Relaxed structures from a DFT study of these cases:
- tetrakis(tert-butoxo)hafnium adsorbed on a full inhibitor layer of butanethiol (bound by BuSH + OH* → C4H9S* + H2O; 3.3 per nm²) on amorphous HfO2 with 6.7 OH per nm²
- the reaction O-H* + Hf(OtBu)4 → O-Hf(OtBu)3* + tBuOH (Hf(OtBu)4 = tetrakis(tert-butoxo)hafnium) at a full inhibitor layer of butanethiol (bound by BuSH + OH* → C4H9S* + H2O; 3.3 per nm²) on amorphous HfO2 with 6.7 OH per nm²
- the reaction [C4H9S]* + Hf(OtBu)4 → OtBu* + [C4H9S]Hf(OtBu)3 (Hf(OtBu)4 = tetrakis(tert-butoxo)hafnium) at a full inhibitor layer of butanethiol (bound by BuSH + OH* → C4H9S* + H2O; 3.3 per nm²) on amorphous HfO2 with 6.7 OH per nm²
- tetrakis(tert-butoxo)hafnium adsorbed on a full inhibitor layer of butanethiol (bound by BuSH + OH* → C4H9S* + H2O; 3.3 per nm²), less one molecule per cell, on amorphous HfO2 with 6.7 OH per nm²
- the reaction O-H* + Hf(OtBu)4 → O-Hf(OtBu)3* + tBuOH (Hf(OtBu)4 = tetrakis(tert-butoxo)hafnium) at a full inhibitor layer of butanethiol (bound by BuSH + OH* → C4H9S* + H2O; 3.3 per nm²), less one molecule per cell, on amorphous HfO2 with 6.7 OH per nm²
- the reaction [C4H9S]* + Hf(OtBu)4 → OtBu* + [C4H9S]Hf(OtBu)3 (Hf(OtBu)4 = tetrakis(tert-butoxo)hafnium) at a full inhibitor layer of butanethiol (bound by BuSH + OH* → C4H9S* + H2O; 3.3 per nm²), less one molecule per cell, on amorphous HfO2 with 6.7 OH per nm²

They can include metastable forms and reference structures, such as a clean host or a free molecule. Learned potentials proposed many of the starting structures, and made any amorphous part.

A slab (C12H38Hf28O60S3), relaxed in r2SCAN+rVV10 with the first 49 atoms held:
141
Lattice="11.0452 0 0 -0.3012 10.8186 0 0 0 30" pbc="T T F"
H 3.936 6.808 6
O 4.147 7.473 6.655
H 0.503 1.544 7.021
H 2.618 3.776 7.005
O 1.034 0.885 7.479
O 1.971 3.436 7.627
H 6.892 8.544 7.691
O 1.544 9.102 7.87
O 9.528 8.735 8.066
Hf 3.057 7.979 8.209
H 4.377 10.627 8.22
O 2.018 6.307 8.3
O 4.565 9.685 8.312
O 6.901 8.257 8.61
Hf -0.088 9.996 8.559
O 10.165 4.413 8.75
Hf 2.333 1.742 8.914
O 4.261 1.958 8.916
Hf 1.026 4.792 8.981
H 6.879 6.044 8.958
O 9.872 0.572 9.287
O 6.962 5.309 9.578
O 7.571 2.533 9.751
Hf 8.725 8.243 9.782
O 1.72 0.124 9.932
Hf 5.617 9.168 10.042
O 1.548 3.061 10.13
Hf 8.717 4.309 10.109
O 3.958 7.954 10.117
Hf 5.618 2.347 10.356
O 9.403 6.454 10.389
O 10.53 9.066 10.431
O 5.564 0.263 10.567
Hf 8.797 1.012 10.78
O 7.66 9.826 10.836
O 0.983 5.385 10.872
O 5.046 4.194 10.951
O 6.887 7.56 10.973
O 9.74 2.813 11.216
Hf 6.206 5.764 11.69
O 1.466 8.172 11.661
Hf 0.733 10.249 11.7
Hf -0.152 6.857 11.828
Hf 0.517 3.438 11.92
O 7.726 4.499 11.956
O 4.279 2.079 12.061
O 6.846 1.814 12.203
Hf 3.387 7.977 12.179
O 5.192 9.052 12.168
O 9.972 0.192 12.258
O 1.009 1.502 12.362
O 4.181 6.153 12.358
O 10.282 5.031 12.616
O 2.804 10.186 12.591
Hf 5.134 0.316 12.682
Hf 7.379 8.714 12.738
Hf 4.025 3.96 12.805
O 9.398 8.122 12.795
O 2.038 4.121 13.183
O 6.841 6.863 13.397
O 6.664 10.448 13.539
Hf 7.386 3.188 13.587
O 5.778 4.392 13.609
O 0.427 9.898 13.711
O 0.388 6.849 13.91
Hf 10.785 1.073 13.996
O 8.847 1.802 14.278
O -0.023 3.143 14.274
O 3.036 8.064 14.259
O 3.796 2.765 14.531
O 4.428 0.157 14.642
Hf 10.273 5.126 14.601
Hf 10.128 8.606 14.741
Hf 2.228 10.088 14.742
O 8.264 4.746 14.823
O 7.891 8.697 14.916
O 6.467 1.931 15.022
Hf 7.884 0.267 15.15
O 1.578 1.16 15.069
Hf 1.939 3.321 15.148
H 4.86 7.417 15.065
Hf 7.484 6.653 15.278
O 9.575 10.535 15.347
O 3.282 5.209 15.384
Hf 1.885 6.828 15.409
O 9.508 6.83 15.613
O 5.436 7.021 15.745
O 0.912 8.603 15.822
O 0.82 5.035 15.854
Hf 4.652 1.711 15.993
H 6.364 3.618 16.636
O 5.415 3.604 16.812
O 2.915 2.685 16.937
Hf 4.482 5.498 16.917
H 8.685 3.832 17.161
O 3.014 7.098 17.169
S 3.156 10.388 17.21
S 6.804 0.533 17.427
H 10.812 2.348 17.425
H 3.164 8.025 17.433
H 1.27 0.455 17.559
H 5.685 9.104 17.64
H 3.034 3.275 17.71
S 6.872 6.193 17.827
H 9.617 5.146 17.873
C 8.944 4.313 18.114
H 7.38 9.233 18.132
H 0.573 3.742 18.16
H 0.898 8.831 18.152
C 6.393 9.696 18.221
C 1.692 10.806 18.228
C -0.059 2.876 18.371
O 3.579 4.784 18.552
C 7.69 4.855 18.773
H 2.324 0.741 18.944
H 6.951 4.067 18.931
C 1.084 9.591 18.913
H 10.165 10.471 18.919
H 0.498 2.2 19.018
C 9.673 3.31 19
H 2.932 5.293 19.044
H 9.031 2.44 19.176
H 1.798 9.169 19.632
C -0.233 9.927 19.619
H 7.931 5.289 19.746
C 5.973 9.78 19.677
H 5.033 10.339 19.749
H 10.29 8.991 19.849
H 9.866 3.765 19.979
H 5.758 8.757 20.014
H 7.584 0.578 20.217
H 7.946 9.801 20.512
C 7.029 10.397 20.584
H 0.778 0.843 20.738
C -0.066 10.729 20.905
H 10.313 0.168 21.341
H 0.493 10.154 21.648
C 6.574 10.477 22.035
H 5.984 0.284 22.131
H 6.325 9.486 22.423
H 7.651 0.082 22.677

A slab (C12H38Hf28O60S3), relaxed in r2SCAN+rVV10 with the first 49 atoms held:
141
Lattice="11.0452 0 0 -0.3012 10.8186 0 0 0 30" pbc="T T F"
H 3.936 6.808 6
O 4.147 7.473 6.655
H 0.503 1.544 7.021
H 2.618 3.776 7.005
O 1.034 0.885 7.479
O 1.971 3.436 7.627
H 6.892 8.544 7.691
O 1.544 9.102 7.87
O 9.528 8.735 8.066
Hf 3.057 7.979 8.209
H 4.377 10.627 8.22
O 2.018 6.307 8.3
O 4.565 9.685 8.312
O 6.901 8.257 8.61
Hf -0.088 9.996 8.559
O 10.165 4.413 8.75
Hf 2.333 1.742 8.914
O 4.261 1.958 8.916
Hf 1.026 4.792 8.981
H 6.879 6.044 8.958
O 9.872 0.572 9.287
O 6.962 5.309 9.578
O 7.571 2.533 9.751
Hf 8.725 8.243 9.782
O 1.72 0.124 9.932
Hf 5.617 9.168 10.042
O 1.548 3.061 10.13
Hf 8.717 4.309 10.109
O 3.958 7.954 10.117
Hf 5.618 2.347 10.356
O 9.403 6.454 10.389
O 10.53 9.066 10.431
O 5.564 0.263 10.567
Hf 8.797 1.012 10.78
O 7.66 9.826 10.836
O 0.983 5.385 10.872
O 5.046 4.194 10.951
O 6.887 7.56 10.973
O 9.74 2.813 11.216
Hf 6.206 5.764 11.69
O 1.466 8.172 11.661
Hf 0.733 10.249 11.7
Hf -0.152 6.857 11.828
Hf 0.517 3.438 11.92
O 7.726 4.499 11.956
O 4.279 2.079 12.061
O 6.846 1.814 12.203
Hf 3.387 7.977 12.179
O 5.192 9.052 12.168
O 9.97 0.191 12.261
O 1.007 1.502 12.364
O 4.181 6.153 12.359
O 10.282 5.03 12.618
O 2.802 10.187 12.593
Hf 5.136 0.318 12.682
Hf 7.379 8.715 12.737
Hf 4.022 3.962 12.803
O 9.4 8.122 12.795
O 2.037 4.121 13.182
O 6.841 6.865 13.397
O 6.663 10.448 13.539
Hf 7.384 3.186 13.589
O 5.777 4.391 13.608
O 0.428 9.899 13.712
O 0.388 6.849 13.911
Hf 10.785 1.073 13.997
O 8.846 1.798 14.276
O -0.024 3.142 14.279
O 3.038 8.067 14.26
O 3.794 2.77 14.533
O 4.425 0.163 14.642
Hf 10.273 5.124 14.602
Hf 10.129 8.607 14.74
Hf 2.231 10.09 14.74
O 8.264 4.746 14.821
O 7.895 8.7 14.916
O 6.464 1.926 15.022
Hf 7.889 0.263 15.15
O 1.581 1.158 15.073
Hf 1.938 3.322 15.149
H 4.86 7.428 15.066
Hf 7.485 6.655 15.278
O 3.28 5.213 15.378
Hf 1.883 6.83 15.407
O 9.579 10.535 15.353
O 9.509 6.831 15.612
O 5.435 7.027 15.742
O 0.913 8.603 15.822
O 0.822 5.036 15.856
Hf 4.648 1.718 15.991
H 6.365 3.617 16.632
O 5.415 3.611 16.805
O 2.914 2.692 16.938
Hf 4.483 5.504 16.908
H 8.639 3.813 17.168
O 3.014 7.104 17.169
S 3.166 10.393 17.224
S 6.836 0.582 17.425
H 10.739 2.307 17.406
H 3.172 8.035 17.417
H 1.295 0.498 17.538
H 3.03 3.287 17.71
H 9.597 5.122 17.848
S 6.868 6.205 17.823
H 0.537 3.69 18.118
C 8.917 4.302 18.111
H 0.866 8.868 18.111
H 7.406 9.256 18.055
C 1.991 0.01 18.219
H 5.642 9.299 18.157
C 10.939 2.837 18.346
C 6.554 9.849 18.396
O 3.574 4.789 18.541
C 7.679 4.87 18.777
H 10.147 10.558 18.835
H 2.32 0.752 18.948
C 1.04 9.621 18.879
H 0.451 2.156 18.986
C 9.646 3.3 18.995
H 6.931 4.095 18.952
H 2.939 5.317 19.03
H 8.993 2.443 19.194
C 10.752 9.979 19.545
H 1.721 9.186 19.619
H 7.937 5.312 19.743
H 10.193 9.055 19.734
C 6.659 10.121 19.885
H 9.866 3.762 19.964
H 7.548 10.732 20.079
H 5.795 10.714 20.207
H 7.588 8.239 20.34
H 5.847 8.225 20.501
H 0.76 0.828 20.735
C 6.737 8.832 20.696
C -0.145 10.745 20.854
H 10.231 0.235 21.25
H 0.342 10.125 21.611
C 6.876 9.097 22.189
H 7.777 9.678 22.399
H 6.022 9.664 22.567
H 6.938 8.168 22.758

A slab (C28H74Hf29O64S3), relaxed in r2SCAN+rVV10 with the first 49 atoms held:
198
Lattice="11.0452 0 0 -0.3012 10.8186 0 0 0 35" pbc="T T F"
H 3.936 6.808 6
O 4.147 7.473 6.655
H 0.503 1.544 7.021
H 2.618 3.776 7.005
O 1.034 0.885 7.479
O 1.971 3.436 7.627
H 6.892 8.544 7.691
O 1.544 9.102 7.869
O 9.528 8.735 8.066
Hf 3.057 7.979 8.209
H 4.377 10.627 8.22
O 2.018 6.307 8.3
O 4.565 9.685 8.311
O 6.901 8.257 8.61
Hf -0.088 9.996 8.559
O 10.165 4.413 8.75
Hf 2.333 1.742 8.914
O 4.261 1.958 8.916
Hf 1.026 4.792 8.981
H 6.879 6.044 8.958
O 9.872 0.572 9.287
O 6.962 5.309 9.578
O 7.571 2.533 9.751
Hf 8.725 8.243 9.782
O 1.72 0.124 9.932
Hf 5.617 9.168 10.042
O 1.548 3.061 10.13
Hf 8.717 4.309 10.109
O 3.958 7.954 10.117
Hf 5.618 2.347 10.356
O 9.403 6.454 10.389
O 10.53 9.066 10.431
O 5.564 0.263 10.567
Hf 8.797 1.012 10.78
O 7.66 9.826 10.836
O 0.983 5.385 10.872
O 5.046 4.194 10.951
O 6.887 7.56 10.973
O 9.74 2.813 11.216
Hf 6.206 5.764 11.69
O 1.466 8.172 11.661
Hf 0.733 10.249 11.7
Hf -0.152 6.857 11.828
Hf 0.517 3.438 11.92
O 7.726 4.499 11.956
O 4.279 2.079 12.061
O 6.846 1.814 12.203
Hf 3.387 7.977 12.179
O 5.192 9.052 12.168
O 9.988 0.201 12.253
O 1.022 1.509 12.369
O 4.184 6.153 12.372
O 10.275 5.037 12.608
O 2.807 10.192 12.598
Hf 5.132 0.314 12.689
Hf 7.372 8.694 12.744
Hf 4.037 3.96 12.8
O 9.4 8.122 12.794
O 2.047 4.135 13.177
O 6.816 6.849 13.403
O 6.676 10.444 13.508
Hf 7.404 3.183 13.569
O 5.787 4.373 13.594
O 0.441 9.917 13.723
O 0.382 6.851 13.918
Hf 10.797 1.085 14.002
O -0.022 3.166 14.242
O 8.861 1.807 14.293
O 3.013 8.077 14.267
O 3.802 2.786 14.553
Hf 10.252 5.143 14.597
O 4.429 0.132 14.667
Hf 10.124 8.585 14.736
O 8.254 4.727 14.84
Hf 2.224 10.087 14.76
O 6.463 1.889 14.94
O 7.866 8.676 14.909
H 4.822 6.842 14.977
Hf 7.885 0.247 15.12
O 1.565 1.22 15.113
Hf 1.93 3.391 15.111
Hf 7.442 6.606 15.297
O 9.569 10.515 15.318
O 3.224 5.21 15.395
Hf 1.898 6.814 15.43
O 9.486 6.829 15.618
O 5.381 6.657 15.747
O 0.923 8.6 15.822
O 0.772 5.035 15.86
Hf 4.714 1.733 15.963
H 6.546 3.622 16.655
O 5.613 3.489 16.85
O 3.151 3.122 16.966
H 5.201 9.117 17.016
H 0.124 10.277 17.038
Hf 4.388 5.193 17.11
O 2.923 6.954 17.288
H 6.928 8.842 17.258
S 2.996 10.649 17.294
S 6.709 0.357 17.35
H 9.061 4.155 17.383
H 3.099 7.85 17.61
C 6.062 9.392 17.626
H 1.624 1.484 17.697
S 6.808 6.13 17.811
H 2.862 2.977 17.875
H 0.434 3.242 17.896
H 9.66 5.689 17.996
H 10.222 1.269 18.14
C 0.309 10.486 18.084
C 1.849 0.532 18.172
C 9.175 4.755 18.298
H 9.251 10.501 18.407
H 0.889 4.799 18.569
H 0.486 9.522 18.563
C 10.406 0.318 18.658
C 0.428 3.84 18.811
C 7.807 5.056 18.882
O 3.943 4.906 18.997
H 7.23 4.148 19.068
C 5.867 9.103 19.095
H 2.169 0.715 19.201
H 0.336 7.513 19.162
H 5.481 8.084 19.207
C 10.047 4.02 19.299
H 2.479 6.504 19.42
H 7.891 8.51 19.437
H 9.598 3.05 19.533
H 5.111 9.778 19.498
H 1.054 3.342 19.557
H 2.497 8.982 19.593
H 4.845 1.328 19.657
H 7.596 10.225 19.678
H 7.152 2.062 19.843
H 7.909 5.573 19.84
C 7.176 9.232 19.855
C 10.466 0.548 20.157
H 10.046 4.583 20.236
C 0.234 7.464 20.25
H 0.223 1.239 20.412
O 2.384 6.42 20.386
H 9.54 0.968 20.548
H 10.778 6.529 20.505
H 10.646 8.294 20.568
C 4.739 1.22 20.74
C 2.35 8.812 20.662
H 10.356 10.432 20.692
C 7.128 1.972 20.931
C 1.595 7.52 20.928
H 4.91 0.175 21.001
H 3.719 1.479 21.025
Hf 3.888 4.787 21.024
H 3.33 8.762 21.142
H 1.803 9.669 21.065
H 7.508 0.985 21.198
O 5.299 3.474 21.227
C 6.991 8.986 21.334
H 7.787 2.726 21.369
C 5.711 2.147 21.461
H 10.953 3.079 21.476
H 6.473 8.04 21.483
H 1.702 1.308 21.792
H 6.374 9.767 21.786
O 2.453 3.834 21.946
H 7.938 8.955 21.88
O 4.71 6.16 22.178
H -0.058 4.563 22.436
H 7.382 6.508 22.412
C 1.481 7.269 22.419
C 0.126 3.487 22.459
H 6.943 4.811 22.642
H 0.984 6.319 22.61
C 1.793 1.678 22.812
C 1.569 3.189 22.855
H 2.473 7.241 22.87
H 0.9 8.068 22.881
C 5.705 1.868 22.964
C 6.916 5.802 23.098
H 5.971 0.828 23.167
H 2.783 1.415 23.186
H 10.478 3.038 23.173
H 1.048 1.168 23.426
H 4.717 2.06 23.384
C 5.466 6.185 23.393
H 5.753 8.348 23.362
H 6.426 2.512 23.473
H 4.853 4.19 23.947
H 7.503 5.784 24.019
C 5.361 7.577 24.017
H 4.315 7.808 24.233
C 1.811 3.689 24.275
H 1.689 4.772 24.328
C 4.872 5.188 24.381
H 2.815 3.435 24.611
H 3.854 5.481 24.635
H 1.094 3.229 24.959
H 5.914 7.61 24.958
H 5.461 5.154 25.3

A slab (C24H64Hf29O63S3), relaxed in r2SCAN+rVV10 with the first 49 atoms held:
183
Lattice="11.0452 0 0 -0.3012 10.8186 0 0 0 35" pbc="T T F"
H 3.936 6.808 6
O 4.147 7.473 6.655
H 0.503 1.544 7.021
H 2.618 3.776 7.005
O 1.034 0.885 7.479
O 1.971 3.436 7.627
H 6.892 8.544 7.691
O 1.544 9.102 7.869
O 9.528 8.735 8.066
Hf 3.057 7.979 8.209
H 4.377 10.627 8.22
O 2.018 6.307 8.3
O 4.565 9.685 8.311
O 6.901 8.257 8.61
Hf -0.088 9.996 8.559
O 10.165 4.413 8.75
Hf 2.333 1.742 8.914
O 4.261 1.958 8.916
Hf 1.026 4.792 8.981
H 6.879 6.044 8.958
O 9.872 0.572 9.287
O 6.962 5.309 9.578
O 7.571 2.533 9.751
Hf 8.725 8.243 9.782
O 1.72 0.124 9.932
Hf 5.617 9.168 10.042
O 1.548 3.061 10.13
Hf 8.717 4.309 10.109
O 3.958 7.954 10.117
Hf 5.618 2.347 10.356
O 9.403 6.454 10.389
O 10.53 9.066 10.431
O 5.564 0.263 10.567
Hf 8.797 1.012 10.78
O 7.66 9.826 10.836
O 0.983 5.385 10.872
O 5.046 4.194 10.951
O 6.887 7.56 10.973
O 9.74 2.813 11.216
Hf 6.206 5.764 11.69
O 1.466 8.172 11.661
Hf 0.733 10.249 11.7
Hf -0.152 6.857 11.828
Hf 0.517 3.438 11.92
O 7.726 4.499 11.956
O 4.279 2.079 12.061
O 6.846 1.814 12.203
Hf 3.387 7.977 12.179
O 5.192 9.052 12.168
O 9.983 0.195 12.254
O 1.018 1.505 12.366
O 4.183 6.153 12.364
O 10.281 5.034 12.612
O 2.803 10.185 12.596
Hf 5.139 0.314 12.678
Hf 7.378 8.706 12.742
Hf 4.028 3.961 12.8
O 9.395 8.123 12.797
O 2.042 4.135 13.184
O 6.823 6.86 13.405
O 6.671 10.449 13.523
Hf 7.396 3.188 13.577
O 5.78 4.381 13.6
O 0.433 9.9 13.714
O 0.376 6.859 13.919
Hf 10.794 1.077 13.997
O 8.858 1.805 14.276
O -0.02 3.152 14.258
O 3.023 8.065 14.263
O 3.795 2.786 14.546
O 4.432 0.158 14.637
Hf 10.258 5.14 14.599
Hf 10.128 8.6 14.749
Hf 2.23 10.086 14.742
O 8.252 4.749 14.816
O 7.878 8.693 14.92
O 6.48 1.922 15.004
Hf 7.895 0.258 15.134
O 1.571 1.17 15.092
Hf 1.926 3.354 15.137
H 4.832 7.277 15.11
Hf 7.46 6.637 15.29
O 9.579 10.531 15.343
O 3.238 5.2 15.444
Hf 1.883 6.826 15.428
O 9.492 6.832 15.621
O 5.417 6.904 15.793
O 0.911 8.617 15.84
O 0.783 5.037 15.86
Hf 4.682 1.724 15.969
H 6.393 3.649 16.568
O 5.463 3.574 16.808
O 2.997 2.833 16.934
H 8.465 3.571 17.039
Hf 4.431 5.412 17.041
O 2.985 7.079 17.178
S 3.182 10.459 17.228
H 10.901 2.305 17.25
S 6.816 0.442 17.403
H 1.27 0.475 17.523
H 5.53 9.074 17.514
H 9.503 4.857 17.624
H 3.088 7.96 17.567
H 7.292 9.004 17.643
H 2.587 2.543 17.753
S 6.884 6.1 17.844
C 8.821 4.062 17.952
C 6.398 9.524 17.994
H 0.473 3.732 18.114
C 2.026 0.103 18.216
C -0.075 2.792 18.232
H 0.95 8.948 18.327
C 7.666 4.691 18.707
C 9.59 3.06 18.805
H 2.329 0.916 18.884
H 0.496 2.137 18.887
H 9.017 2.13 18.892
H 6.881 3.962 18.906
O 3.828 5.023 18.862
C 1.169 9.763 19.022
H 10.25 10.608 19.022
H 0.196 7.045 19.334
H 10.241 5.598 19.417
C 6.311 9.431 19.505
H 5.457 2 19.646
H 8.017 5.079 19.666
H 6.09 8.385 19.748
H 1.924 9.402 19.729
H 9.704 3.454 19.819
H 8.403 9.209 19.78
C -0.111 10.162 19.753
H 8.162 0.049 19.881
H 5.47 10.032 19.86
C 10.572 6.47 19.976
H 10.444 9.255 20.109
H 9.698 7.081 20.216
C 7.608 9.844 20.18
H 3.789 0.202 20.357
H 1.032 1.135 20.709
C 5.643 2.189 20.706
Hf 3.167 4.67 20.65
H 5.951 3.233 20.826
O 1.31 5.158 20.843
C 0.38 0.288 20.936
H 6.475 1.555 21.024
O 3.336 2.754 21.013
C 0.256 6.021 21.237
H 10.467 0.693 21.268
H 1.545 7.755 21.33
C 3.948 0.472 21.402
C 4.381 1.924 21.523
H 6.676 6.432 21.466
H 4.784 8.149 21.541
H 9.97 4.366 21.661
C 7.589 9.738 21.697
H 0.526 10.578 21.782
H 4.409 10.627 21.816
O 4.211 5.623 21.935
H 3.019 0.312 21.951
C 0.843 7.221 21.975
H 7.39 8.714 22.015
H 8.545 10.041 22.128
H 6.812 10.373 22.133
C 10.368 5.247 22.165
H 0.056 7.917 22.278
H 9.531 5.872 22.483
C 6.457 6.152 22.5
H 6.684 5.091 22.626
C 4.621 7.877 22.585
C 4.986 6.414 22.814
H 3.57 8.042 22.825
H 1.376 6.888 22.868
C 4.617 2.269 22.99
H 4.921 3.312 23.083
H -0.132 4.915 23.051
H 7.108 6.723 23.165
H 5.227 8.534 23.212
H 5.402 1.638 23.415
H 3.701 2.121 23.565
C 4.658 6.015 24.25
H 4.919 4.973 24.436
H 3.59 6.143 24.437
H 5.211 6.639 24.956

A slab (C28H74Hf29O64S3), relaxed in r2SCAN+rVV10 with the first 49 atoms held:
198
Lattice="11.0452 0 0 -0.3012 10.8186 0 0 0 35" pbc="T T F"
H 3.936 6.808 6
O 4.147 7.473 6.655
H 0.503 1.544 7.021
H 2.618 3.776 7.005
O 1.034 0.885 7.479
O 1.971 3.436 7.627
H 6.892 8.544 7.691
O 1.544 9.102 7.869
O 9.528 8.735 8.066
Hf 3.057 7.979 8.209
H 4.377 10.627 8.22
O 2.018 6.307 8.3
O 4.565 9.685 8.311
O 6.901 8.257 8.61
Hf -0.088 9.996 8.559
O 10.165 4.413 8.75
Hf 2.333 1.742 8.914
O 4.261 1.958 8.916
Hf 1.026 4.792 8.981
H 6.879 6.044 8.958
O 9.872 0.572 9.287
O 6.962 5.309 9.578
O 7.571 2.533 9.751
Hf 8.725 8.243 9.782
O 1.72 0.124 9.932
Hf 5.617 9.168 10.042
O 1.548 3.061 10.13
Hf 8.717 4.309 10.109
O 3.958 7.954 10.117
Hf 5.618 2.347 10.356
O 9.403 6.454 10.389
O 10.53 9.066 10.431
O 5.564 0.263 10.567
Hf 8.797 1.012 10.78
O 7.66 9.826 10.836
O 0.983 5.385 10.872
O 5.046 4.194 10.951
O 6.887 7.56 10.973
O 9.74 2.813 11.216
Hf 6.206 5.764 11.69
O 1.466 8.172 11.661
Hf 0.733 10.249 11.7
Hf -0.152 6.857 11.828
Hf 0.517 3.438 11.92
O 7.726 4.499 11.956
O 4.279 2.079 12.061
O 6.846 1.814 12.203
Hf 3.387 7.977 12.179
O 5.192 9.052 12.168
O 9.966 0.191 12.257
O 1.008 1.499 12.349
O 4.179 6.152 12.355
O 10.269 5.032 12.594
O 2.799 10.181 12.587
Hf 5.135 0.32 12.679
Hf 7.375 8.719 12.744
Hf 4.012 3.964 12.784
O 9.378 8.115 12.799
O 2.041 4.18 13.201
O 6.808 6.868 13.422
O 6.665 10.458 13.546
Hf 7.363 3.19 13.599
O 5.766 4.404 13.587
O 0.41 9.877 13.701
O 0.374 6.855 13.91
Hf 10.776 1.07 13.984
O -0.024 3.142 14.233
O 8.833 1.802 14.291
O 3.03 8.046 14.254
O 3.785 2.83 14.531
O 4.408 0.194 14.624
Hf 10.261 5.132 14.573
Hf 10.132 8.593 14.75
Hf 2.221 10.084 14.715
O 8.25 4.736 14.836
O 7.86 8.682 14.931
O 1.564 1.133 15.025
O 6.448 1.96 15.045
Hf 7.87 0.278 15.16
Hf 1.929 3.336 15.172
Hf 7.456 6.637 15.271
O 9.554 10.529 15.338
Hf 1.914 6.808 15.425
H 4.93 7.332 15.437
O 9.477 6.82 15.602
O 3.246 5.191 15.725
O 0.786 5.043 15.819
O 0.896 8.582 15.833
Hf 4.593 1.747 15.995
O 5.541 6.897 16.058
H 10.224 2.802 16.73
H 6.205 3.614 16.843
O 2.799 2.51 16.89
O 5.249 3.613 16.943
H 7.949 3.598 17.034
O 3.044 7.225 17.141
S 3.169 10.362 17.157
S 6.761 0.699 17.422
H 9.938 5.152 17.396
Hf 4.364 5.531 17.368
H 3.212 8.164 17.359
H 1.247 0.299 17.525
H 2.906 3.18 17.646
H 7.084 8.548 17.564
C 10.439 3.091 17.77
H 0.461 3.326 17.823
H 9.087 9.979 17.756
H 9.629 7.54 17.915
C 8.156 4.11 17.981
S 7.218 5.685 17.979
C 9.647 4.356 18.086
C 1.64 10.54 18.136
H 1.244 9.526 18.215
H 10.61 1.007 18.286
O 3.079 4.389 18.459
C 7.291 9.055 18.512
C 8.767 9.406 18.631
H 5.296 9.862 18.627
H 9.064 1.696 18.724
C 10.134 1.906 18.671
C 6.327 10.209 18.676
H 7.776 3.489 18.791
C 9.652 8.179 18.799
H 1.903 6.807 18.868
H 10.69 8.46 18.976
H 9.872 4.733 19.083
H 7.038 8.34 19.308
H 3.44 8.784 19.317
H 2.057 1.436 19.433
H 3.344 4.273 19.375
C 2.143 0.346 19.512
O 4.626 6.332 19.468
H 8.897 10.077 19.488
H 9.318 7.572 19.645
H 6.477 10.695 19.644
H 10.506 2.073 19.682
H 3.159 0.144 19.858
H 4.59 2.311 19.885
C 2.108 6.591 19.909
H 1.81 5.566 20.121
H 6.986 2.043 20.242
H -0.167 10.752 20.186
C 3.556 6.891 20.326
C 3.742 8.396 20.289
Hf 6.618 5.916 20.532
H 1.483 7.245 20.521
H 4.785 8.646 20.453
C 0.857 10.627 20.547
H 1.006 9.546 20.646
H -0.072 4.39 20.672
C 4.448 2.338 20.969
O 5.788 4.293 21.115
O 8.412 5.383 21.105
H 3.137 8.888 21.054
H 3.525 2.88 21.194
H 4.324 1.313 21.323
C 6.9 2.183 21.323
H 9.849 3.164 21.284
H 10.55 6.844 21.292
H 7.652 9.951 21.299
C 10.406 4.064 21.544
C 5.646 2.988 21.644
O 6.546 7.523 21.633
H 7.789 2.704 21.671
H 6.86 1.2 21.797
H 1.159 1.555 21.829
H 3.505 5.265 21.763
C 3.657 6.344 21.756
C 1.306 0.475 21.906
H 5.302 9.957 21.928
C 9.456 5.148 22.046
H 8.811 8.798 21.955
H 4.603 6.567 22.247
C 7.931 9.394 22.193
H 2.305 0.31 22.321
H 0.073 3.811 22.333
C 10.248 6.436 22.255
H 2.864 6.803 22.352
H 0.579 0.088 22.624
C 6.769 8.51 22.637
H 0.102 6.239 22.844
H 9.655 7.182 22.78
C 5.528 9.386 22.828
H 8.192 10.113 22.974
C 5.416 3.089 23.149
H 4.655 8.785 23.085
H 8.525 3.637 23.304
H 4.524 3.683 23.352
C 8.856 4.673 23.373
H 5.276 2.096 23.583
H 6.266 3.565 23.637
H 5.711 10.092 23.641
H 8.001 5.286 23.652
H 8.01 7.274 23.92
C 7.074 7.824 23.966
H 9.602 4.733 24.168
H 6.272 7.127 24.222
H 7.153 8.564 24.765
